Computed properties of CaMgCdS3 (P-6)

This crystal was modelled from CaMgZnS3 (P-6; itself a randomly generated crystal) by replacing Zn by Cd.

We optimised the atoms and lattice with plane-wave PBE in VASP, keeping the symmetry. We then ran the hybrid HSE06@PBE (GPAW) on the result. For comparison we relaxed it with the machine-learned potential PET-MAD-S 1.6.

Computing times, on virtual CPUs of a shared server
Method | k-points | One run
PBE (VASP) | 7×7×11 | not given
HSE06@PBE (GPAW) | 4×4×6 | 5 min on 2 CPUs
PET-MAD-S 1.6 | n/a | under 1 s on 1 CPU
One run is the wall time to compute the 6-atom cell from scratch, at fixed geometry with those k-points, plus any analysis of its bands, orbitals and charges, which differs between methods.

A machine-learned potential finds that this structure, once disturbed, distorts and gains at least 75 meV per atom. The formation energy's elemental references include the S8 molecule.

Hexagonal, P-6 (No. 174), with a = 6.664 Å, c = 3.608 Å
Mg 1b (0, 0, 1/2)
S 3j (0.3120, 0.2820, 0)
Ca 1f (2/3, 1/3, 1/2)
Cd 1c (1/3, 2/3, 0)

Ca has 6 S at 2.85 Å; Mg has 6 S at 2.68 Å; Cd has 3 S at 2.50 Å.

At 0 K, PET-MAD-S 1.6 finds almost no stiffness against one strain.

Method | Band gap (eV) | Formation energy (eV/atom) | Volume per atom (Å³) | Harmonic-mean hole mass (m_e)
PBE | 1.73 | −1.217 | 23.12 | 0.71
HSE06@PBE | 2.54 | n/a | n/a | n/a
PET-MAD-S 1.6 | n/a | −1.475 | 22.67 | n/a

In PBE the gap is indirect; the valence edge is mainly S p; the conduction edge is mainly S s and S p.